Relaxed structures from a DFT study of the aqueous cleavage of the Si-N bond of Si(NHSiH3)2F-NHSiH3 (a cluster model of silicon nitride) by OH⁻; 3 further explicit waters

They can include metastable forms and fragments. Learned potentials proposed many of the starting structures.

The reactants' complex (1 F, 19 H, 3 N, 4 O and 4 Si atoms, charge -1, singlet), relaxed in B3LYP-D4 in a continuum of water:
31
pbc="F F F"
F -1.534 2.128 -0.106
Si -0.337 1.161 0.437
N -1.038 -0.365 0.745
Si -2.194 -0.767 1.973
N 0.238 1.932 1.854
Si 1.021 1.244 3.238
N 0.886 1.075 -0.736
Si 2.528 1.578 -0.529
O -2.62 -0.973 -1.844
O 0.519 0.019 -3.497
O 0.523 -2.601 -0.373
O -0.479 -2.233 -2.728
H -0.476 -1.162 0.393
H -3.008 -1.928 1.538
H -1.559 -1.114 3.273
H -3.071 0.409 2.189
H 0.173 2.952 1.854
H 0.168 1.301 4.454
H 1.325 -0.173 2.935
H 2.28 1.973 3.539
H 0.668 0.692 -1.67
H 2.666 3.046 -0.337
H 3.163 0.927 0.647
H 3.273 1.191 -1.752
H -2.26 -0.665 -0.993
H 0.123 -0.893 -3.263
H -0.201 0.503 -3.927
H 0.166 -2.504 -1.326
H 1.433 -2.272 -0.411
H -1.854 -1.502 -2.232
H -0.523 -2.979 -3.342

The products' complex (1 F, 19 H, 3 N, 4 O and 4 Si atoms, charge -1, singlet), relaxed in B3LYP-D4 in a continuum of water:
31
pbc="F F F"
F 0.259 1.134 2.727
Si 0.071 0.425 1.251
N -0.824 -1.029 1.467
Si -2.539 -1.202 1.604
N -0.971 1.571 0.492
Si -1.559 3.09 1.067
N 0.945 -1.683 -1.696
Si -0.746 -1.945 -1.96
O 3.013 -1.854 1.364
O 1.943 0.462 -3.309
O 1.489 0.17 0.595
O 2.428 2.017 -1.021
H -0.284 -1.892 1.521
H -2.832 -2.584 2.061
H -3.257 -0.976 0.322
H -3.099 -0.238 2.587
H -1.256 1.331 -0.458
H -0.464 4.051 1.368
H -2.423 3.673 0.01
H -2.359 2.946 2.312
H 1.563 -2.49 -1.795
H -0.921 -2.473 -3.338
H -1.43 -0.636 -1.84
H -1.408 -2.906 -1.035
H 3.428 -1.584 2.196
H 2.133 1.085 -2.571
H 1.587 -0.332 -2.84
H 1.196 -1.158 -0.845
H 2.439 -1.075 1.099
H 1.817 2.767 -0.961
H 2.061 1.334 -0.376

An intermediate (1 F, 19 H, 3 N, 4 O and 4 Si atoms, charge -1, singlet), relaxed in B3LYP-D4 in a continuum of water:
31
pbc="F F F"
F 0.391 1.825 0.101
Si -0.204 0.18 -0.305
N -0.441 0.75 -1.942
Si -0.057 2.305 -2.562
N -1.477 0.446 0.89
Si -1.891 1.976 1.576
N 1.345 -0.428 0.22
Si 2.622 0.481 0.915
O -0.75 -1.487 -0.681
O 0.86 -2.757 -2.479
O -0.474 -1.238 3.116
O -0.436 -3.356 1.244
H -0.759 0.066 -2.625
H 1.381 2.675 -2.455
H -0.836 3.418 -1.957
H -0.387 2.289 -4.017
H -2.234 -0.236 0.886
H -3.157 1.778 2.34
H -0.876 2.473 2.539
H -2.151 3.061 0.593
H 1.48 -2.079 -2.784
H 2.262 1.196 2.17
H 3.229 1.488 0.003
H 3.704 -0.484 1.268
H -1.649 -1.541 -1.035
H 0.277 -2.284 -1.832
H -0.74 -0.573 2.442
H 1.481 -1.435 0.189
H -0.399 -2.058 2.582
H -0.546 -2.693 0.51
H 0.432 -3.757 1.089

An intermediate (1 F, 19 H, 3 N, 4 O and 4 Si atoms, charge -1, singlet), relaxed in B3LYP-D4 in a continuum of water:
31
pbc="F F F"
F 0.957 0.198 2.448
Si 0.324 0.084 0.835
N -0.581 -1.325 1.311
Si -0.547 -2.074 2.862
N 1.953 -0.006 0.22
Si 3.389 -0.093 1.17
N -0.361 -0.171 -1.085
Si 0.196 -1.565 -2.052
O -1.987 2.567 -0.877
O -3.289 0.339 -0.907
O -0.398 1.567 0.945
O 0.027 2.446 -2.488
H -1.223 -1.756 0.651
H 0.797 -2.569 3.257
H -1.042 -1.214 3.971
H -1.451 -3.256 2.789
H 2.119 0.098 -0.778
H 3.417 -1.269 2.077
H 4.528 -0.231 0.22
H 3.661 1.112 2
H -1.397 -0.156 -1.037
H 0.245 -2.77 -1.201
H -0.749 -1.778 -3.174
H 1.536 -1.235 -2.58
H -2.394 3.399 -0.599
H -2.879 1.273 -0.91
H -3.722 0.247 -1.768
H -0.769 2.615 -1.873
H -1.013 1.94 0.235
H -0.125 0.697 -1.602
H 0.776 2.885 -2.06
